Relaxed structures: SrMg2H6

In SrMg2H6, one Mg atom in 8 was replaced by Sb or Au. All runs used one cell of 36 atoms, in which the atoms and the lattice relaxed.

Sb substituting for Mg in SrMg2H6 (P4/mmm), 1 in 8, spin-polarized, relaxed in r2SCAN:
36
Lattice="7.66 0 0 0 -7.6716 0.0921 -3.83 -3.7382 -7.9052" pbc="T T T"
Sr 0.001 -7.562 -7.841
Sr 3.83 -7.562 -7.841
H -1.915 -5.107 -7.679
H -1.915 -7.405 -6.449
H 1.915 -3.659 -6.294
H 0.066 -9.391 -6.196
H 3.765 -9.391 -6.196
H 1.915 -7.491 -6.161
H 0.019 -5.594 -6.217
H 3.812 -5.594 -6.217
Mg 1.915 -9.406 -5.699
Mg -1.915 -5.73 -5.725
Mg 1.915 -5.565 -5.735
H -0.724 -3.729 -5.003
H 4.555 -3.729 -5.003
Sb -1.915 -2.437 -4.988
H 1.915 -1.902 -3.993
H -1.915 -5.937 -3.938
H 1.915 -5.515 -3.928
Mg 5.745 -5.7 -2.154
Mg 1.915 -1.831 -2.198
Mg 1.915 -5.685 -2.128
Mg 5.745 -1.877 -1.982
H 1.915 -7.62 -1.754
H 5.745 -3.771 -1.759
H -0.021 -5.688 -1.711
H 3.852 -5.688 -1.711
H 0.01 -1.843 -1.67
H 3.821 -1.843 -1.67
H 5.745 -7.644 -1.619
H 1.915 -3.694 -1.594
H 1.915 -5.801 -0.126
H 5.745 -5.638 -0.035
H 5.745 -1.906 0.002
Sr -0.005 -7.535 0.062
Sr 3.836 -7.535 0.062

Sb substituting for Mg in SrMg2H6 (P4/mmm), 1 in 8, spin-polarized, relaxed in PBEsol:
36
Lattice="7.5962 0 0 0 -7.6011 0.0999 -3.7981 -3.6951 -7.8481" pbc="T T T"
Sr 0.005 -7.462 -7.779
Sr 3.794 -7.462 -7.779
H -1.899 -5.144 -7.702
H -1.899 -7.367 -6.36
H 1.9 -3.605 -6.253
H 0.016 -5.531 -6.205
H 3.783 -5.531 -6.205
H 0.033 -9.271 -6.136
H 3.766 -9.271 -6.136
H 1.9 -7.403 -6.128
Mg -1.899 -5.651 -5.676
Mg 1.9 -5.494 -5.688
Mg 1.9 -9.297 -5.64
H -0.698 -3.719 -5.111
H 4.497 -3.719 -5.111
Sb -1.899 -9.988 -4.976
H -1.899 -5.868 -3.893
H 1.9 -5.452 -3.882
H 1.9 -1.881 -3.942
Mg 1.9 -5.627 -2.084
Mg 5.698 -5.642 -2.115
Mg 1.9 -1.817 -2.141
Mg 5.698 -1.862 -2.025
H 1.9 -7.537 -1.669
H 5.698 -3.739 -1.702
H 5.698 -7.565 -1.577
H -0.016 -5.638 -1.638
H 3.815 -5.638 -1.638
H 0.001 -1.824 -1.643
H 3.798 -1.824 -1.643
H 1.9 -3.68 -1.547
H 1.9 -5.755 -0.047
H 5.698 -5.579 0.008
H 5.698 -1.881 0.005
Sr -0.006 -7.475 0.086
Sr 3.805 -7.475 0.086

Au substituting for Mg in SrMg2H6 (P4/mmm), 1 in 8, spin-polarized, relaxed in r2SCAN:
{"group": "I4mm", "cell": {"a": 7.476, "c": 16.326}, "sites": [["Au", "2a", 0, 0, 0.1112], ["H", "2a", 0, 0, 0.2718], ["H", "2a", 0, 0, 0.5024], ["H", "2a", 0, 0, 0.7472], ["H", "2a", 0, 0, 0], ["H", "4b", 0, 0.5, 0.0004], ["H", "4b", 0, 0.5, 0.2461], ["H", "8d", 0, 0.2317, 0.135], ["H", "8d", 0, 0.2501, 0.8543], ["H", "8d", 0, 0.2533, 0.643], ["H", "8d", 0, 0.2546, 0.3606], ["Mg", "2a", 0, 0, 0.3912], ["Mg", "2a", 0, 0, 0.6137], ["Mg", "2a", 0, 0, 0.888], ["Mg", "4b", 0, 0.5, 0.1094], ["Mg", "4b", 0, 0.5, 0.3907], ["Sr", "8c", 0.2472, 0.2472, 0.2525]]}

Au substituting for Mg in SrMg2H6 (P4/mmm), 1 in 8, spin-polarized, relaxed in PBEsol:
{"group": "I4mm", "cell": {"a": 7.433, "c": 16.267}, "sites": [["Au", "2a", 0, 0, 0.1122], ["H", "2a", 0, 0, 0.0017], ["H", "2a", 0, 0, 0.2699], ["H", "2a", 0, 0, 0.5027], ["H", "2a", 0, 0, 0.7478], ["H", "4b", 0, 0.5, 0.0001], ["H", "4b", 0, 0.5, 0.2468], ["H", "8d", 0, 0.2318, 0.1365], ["H", "8d", 0, 0.2499, 0.8523], ["H", "8d", 0, 0.2533, 0.6452], ["H", "8d", 0, 0.2537, 0.3583], ["Mg", "2a", 0, 0, 0.3908], ["Mg", "2a", 0, 0, 0.6147], ["Mg", "2a", 0, 0, 0.8884], ["Mg", "4b", 0, 0.5, 0.11], ["Mg", "4b", 0, 0.5, 0.3895], ["Sr", "8c", 0.2473, 0.2473, 0.2525]]}
